Relaxed crystal structures

ScV2O6 (P21/m), relaxed in r2SCAN+U:
{"group": "P2_1/m", "cell": {"a": 6.666, "b": 3.572, "c": 9.788, "beta": 105.33}, "sites": [["Sc", "2e", 0.0259, 0.25, 0.2895], ["V", "2e", 0.3163, 0.25, 0.0168], ["V", "2e", 0.6642, 0.25, 0.4669], ["O", "2e", 0.1194, 0.25, 0.8731], ["O", "2e", 0.2238, 0.25, 0.158], ["O", "2e", 0.3666, 0.25, 0.4636], ["O", "2e", 0.596, 0.25, 0.9763], ["O", "2e", 0.718, 0.25, 0.3109], ["O", "2e", 0.9162, 0.25, 0.6071]]}
